Relaxed structures: Tl(0001) on TiO2(101) (anatase structure)

The metal film is strained to fit the substrate, and the learned potential PET-MAD placed it. DFT then relaxed the substrate's upper half and the film's two nearest planes, with the rest of the film rigid.

The interface (60 O, 30 Ti and 36 Tl atoms), relaxed in r2SCAN+rVV10:
126
Lattice="-9.6164 3.5429 0 -8.0713 -7.0857 0 0 0 31.3453" pbc="T T F"
O -8.068 -5.075 5.5
O -12.223 -1.533 5.5
O -6.762 -1.533 5.5
O -10.918 2.01 5.5
O -5.457 2.01 5.5
O -14.875 -2.567 6.119
O -9.415 -2.567 6.119
O -3.954 -2.567 6.119
O -8.109 0.976 6.119
O -2.648 0.976 6.119
Ti -9.578 -4.518 6.312
Ti -13.733 -0.976 6.312
Ti -8.272 -0.976 6.312
Ti -2.812 -0.976 6.312
Ti -6.967 2.567 6.312
O -11.418 -3.84 6.902
O -5.957 -3.84 6.902
O -10.113 -0.298 6.902
O -4.652 -0.298 6.902
O -8.807 3.245 6.902
Ti -6.956 -5.484 6.95
Ti -11.112 -1.941 6.95
Ti -5.651 -1.941 6.95
Ti -9.806 1.602 6.95
Ti -4.346 1.602 6.95
O -8.734 -4.829 7.853
O -12.89 -1.286 7.853
O -7.429 -1.286 7.853
O -1.968 -1.286 7.853
O -6.124 2.257 7.853
O -6.627 -5.606 8.957
O -10.782 -2.063 8.957
O -5.321 -2.063 8.957
O -9.477 1.48 8.957
O -4.016 1.48 8.957
Ti -8.311 -4.985 9.723
Ti -12.467 -1.443 9.723
Ti -7.006 -1.443 9.723
Ti -11.161 2.1 9.723
Ti -5.701 2.1 9.723
O -13.468 -3.086 9.871
O -8.007 -3.086 9.871
O -12.162 0.457 9.871
O -6.702 0.457 9.871
O -1.241 0.457 9.871
O -10.064 -4.34 10.417
O -14.22 -0.796 10.416
O -8.76 -0.796 10.412
O -3.299 -0.797 10.411
O -7.454 2.746 10.416
Ti -15.251 -2.429 10.502
Ti -9.787 -2.429 10.498
Ti -4.327 -2.43 10.5
Ti -8.483 1.114 10.501
Ti -3.022 1.113 10.498
O -12.739 -5.361 11.358
O -7.279 -5.365 11.356
O -11.436 -1.827 11.358
O -5.975 -1.822 11.356
O -10.131 1.719 11.356
O -14.788 -2.6 12.439
O -9.324 -2.59 12.434
O -3.864 -2.594 12.438
O -8.023 0.939 12.439
O -2.565 0.933 12.434
Ti -6.911 -5.501 13.325
Ti -11.073 -1.954 13.316
Ti -5.609 -1.955 13.314
Ti -9.765 1.586 13.316
Ti -4.308 1.587 13.316
O -12.064 -3.603 13.445
O -6.609 -3.6 13.425
O -10.762 -0.059 13.429
O -5.301 -0.059 13.43
O -9.46 3.484 13.423
Ti -8.449 -2.922 13.941
Ti -1.684 0.618 13.942
Ti -13.917 -2.92 13.955
Ti -12.604 0.62 13.95
Ti -7.144 0.619 13.951
O -8.623 -4.871 14.165
O -12.78 -1.326 14.153
O -7.319 -1.329 14.165
O -1.856 -1.327 14.167
O -6.014 2.214 14.155
O -11.251 -5.889 14.825
O -15.425 -2.366 14.821
O -9.962 -2.389 14.825
O -4.498 -2.367 14.82
O -8.653 1.176 14.823
Tl -11.056 -3.976 16.857
Tl -7.868 -5.113 17.304
Tl -5.245 -2.832 17.281
Tl -8.397 -1.463 17.327
Tl -2.572 -0.516 17.33
Tl -5.682 0.763 17.339
Tl -8.906 2.064 17.275
Tl -11.58 -0.408 17.363
Tl -14.259 -2.759 17.46
Tl -9.888 -5.624 19.987
Tl -13.042 -4.472 20.037
Tl -10.454 -2.14 19.975
Tl -4.544 -0.911 20.047
Tl -16.286 -3.177 20.079
Tl -7.242 -3.209 20.074
Tl -13.573 -0.844 20.088
Tl -7.71 0.338 20.062
Tl -10.891 1.484 20.073
Tl -7.877 -5.091 22.648
Tl -11.083 -3.91 22.648
Tl -14.288 -2.729 22.648
Tl -5.187 -2.729 22.648
Tl -8.392 -1.548 22.648
Tl -11.598 -0.367 22.648
Tl -2.497 -0.367 22.648
Tl -5.702 0.814 22.648
Tl -8.907 1.995 22.648
Tl -9.843 -5.485 25.407
Tl -13.048 -4.304 25.407
Tl -16.254 -3.123 25.407
Tl -7.152 -3.123 25.407
Tl -10.358 -1.942 25.407
Tl -13.563 -0.761 25.407
Tl -4.462 -0.761 25.407
Tl -7.667 0.42 25.407
Tl -10.873 1.601 25.407

The strained film alone (36 Tl atoms), relaxed in r2SCAN+rVV10:
36
Lattice="-9.6164 3.5429 0 -8.0713 -7.0857 0 0 0 31.3453" pbc="T T F"
Tl -11.091 -3.977 17.305
Tl -7.883 -5.152 17.365
Tl -14.305 -2.783 17.417
Tl -5.22 -2.81 17.361
Tl -8.411 -1.576 17.378
Tl -2.533 -0.451 17.379
Tl -11.608 -0.413 17.388
Tl -5.723 0.742 17.378
Tl -8.923 1.964 17.366
Tl -9.892 -5.611 20.046
Tl -10.419 -2.087 20.049
Tl -13.071 -4.446 20.054
Tl -16.297 -3.235 20.077
Tl -7.211 -3.245 20.067
Tl -13.602 -0.88 20.075
Tl -4.519 -0.901 20.062
Tl -7.716 0.302 20.069
Tl -10.911 1.477 20.073
Tl -7.877 -5.091 22.648
Tl -11.083 -3.91 22.648
Tl -14.288 -2.729 22.648
Tl -5.187 -2.729 22.648
Tl -8.392 -1.548 22.648
Tl -11.598 -0.367 22.648
Tl -2.497 -0.367 22.648
Tl -5.702 0.814 22.648
Tl -8.907 1.995 22.648
Tl -9.843 -5.485 25.407
Tl -13.048 -4.304 25.407
Tl -16.254 -3.123 25.407
Tl -7.152 -3.123 25.407
Tl -10.358 -1.942 25.407
Tl -13.563 -0.761 25.407
Tl -4.462 -0.761 25.407
Tl -7.667 0.42 25.407
Tl -10.873 1.601 25.407

The substrate's slab alone (60 O and 30 Ti atoms), relaxed in r2SCAN+rVV10:
90
Lattice="-9.6164 3.5429 0 -8.0713 -7.0857 0 0 0 31.3453" pbc="T T F"
O -8.068 -5.075 5.5
O -12.223 -1.533 5.5
O -6.762 -1.533 5.5
O -10.918 2.01 5.5
O -5.457 2.01 5.5
O -14.875 -2.567 6.119
O -9.415 -2.567 6.119
O -3.954 -2.567 6.119
O -8.109 0.976 6.119
O -2.648 0.976 6.119
Ti -9.578 -4.518 6.312
Ti -13.733 -0.976 6.312
Ti -8.272 -0.976 6.312
Ti -2.812 -0.976 6.312
Ti -6.967 2.567 6.312
O -11.418 -3.84 6.902
O -5.957 -3.84 6.902
O -10.113 -0.298 6.902
O -4.652 -0.298 6.902
O -8.807 3.245 6.902
Ti -6.956 -5.484 6.95
Ti -11.112 -1.941 6.95
Ti -5.651 -1.941 6.95
Ti -9.806 1.602 6.95
Ti -4.346 1.602 6.95
O -8.734 -4.829 7.853
O -12.89 -1.286 7.853
O -7.429 -1.286 7.853
O -1.968 -1.286 7.853
O -6.124 2.257 7.853
O -6.627 -5.606 8.957
O -10.782 -2.063 8.957
O -5.321 -2.063 8.957
O -9.477 1.48 8.957
O -4.016 1.48 8.957
Ti -8.311 -4.985 9.723
Ti -12.467 -1.443 9.723
Ti -7.006 -1.443 9.723
Ti -11.161 2.1 9.723
Ti -5.701 2.1 9.723
O -13.468 -3.086 9.871
O -8.007 -3.086 9.871
O -12.162 0.457 9.871
O -6.702 0.457 9.871
O -1.241 0.457 9.871
O -10.067 -4.338 10.398
O -14.223 -0.796 10.398
O -8.762 -0.796 10.398
O -3.301 -0.796 10.398
O -7.457 2.747 10.398
Ti -15.26 -2.426 10.512
Ti -9.799 -2.426 10.512
Ti -4.338 -2.426 10.512
Ti -8.494 1.117 10.512
Ti -3.033 1.117 10.512
O -7.286 -5.363 11.332
O -11.441 -1.82 11.332
O -5.981 -1.82 11.332
O -10.136 1.723 11.332
O -4.675 1.723 11.332
O -14.796 -2.596 12.423
O -9.335 -2.596 12.423
O -3.874 -2.596 12.423
O -8.03 0.947 12.423
O -2.569 0.947 12.423
Ti -6.919 -5.498 13.365
O -12.084 -3.595 13.384
O -6.623 -3.595 13.384
Ti -11.075 -1.955 13.365
Ti -5.614 -1.955 13.365
O -10.779 -0.052 13.384
O -5.318 -0.052 13.384
Ti -9.77 1.588 13.365
Ti -4.309 1.588 13.365
O -9.474 3.491 13.384
Ti -13.925 -2.917 13.938
Ti -8.464 -2.917 13.938
Ti -12.62 0.626 13.938
Ti -7.159 0.626 13.938
Ti -1.698 0.626 13.938
O -8.635 -4.866 14.149
O -12.79 -1.323 14.149
O -7.329 -1.323 14.149
O -1.869 -1.323 14.149
O -6.024 2.22 14.149
O -15.429 -2.363 14.79
O -9.968 -2.363 14.79
O -4.508 -2.363 14.79
O -8.663 1.18 14.79
O -3.202 1.18 14.79

The strained film alone (36 Tl atoms), relaxed in r2SCAN+rVV10:
36
Lattice="-9.6164 3.5429 0 -8.0713 -7.0857 0 0 0 31.3453" pbc="T T F"
Tl -7.9 -5.155 17.282
Tl -11.105 -3.974 17.282
Tl -14.311 -2.793 17.282
Tl -5.209 -2.793 17.282
Tl -8.415 -1.612 17.282
Tl -11.62 -0.431 17.282
Tl -2.519 -0.431 17.282
Tl -5.724 0.75 17.283
Tl -8.93 1.931 17.282
Tl -9.877 -5.581 19.944
Tl -13.082 -4.4 19.944
Tl -16.288 -3.219 19.944
Tl -7.186 -3.219 19.944
Tl -10.392 -2.038 19.944
Tl -13.597 -0.857 19.944
Tl -4.496 -0.857 19.944
Tl -7.701 0.324 19.944
Tl -10.907 1.505 19.944
Tl -7.874 -5.089 22.511
Tl -11.079 -3.908 22.511
Tl -14.284 -2.727 22.511
Tl -5.183 -2.727 22.511
Tl -8.389 -1.547 22.511
Tl -11.594 -0.366 22.511
Tl -2.493 -0.366 22.511
Tl -5.698 0.815 22.511
Tl -8.904 1.996 22.511
Tl -9.839 -5.483 25.269
Tl -13.044 -4.302 25.269
Tl -16.25 -3.121 25.269
Tl -7.149 -3.121 25.269
Tl -10.354 -1.94 25.269
Tl -13.559 -0.759 25.269
Tl -4.458 -0.759 25.269
Tl -7.664 0.422 25.269
Tl -10.869 1.603 25.269
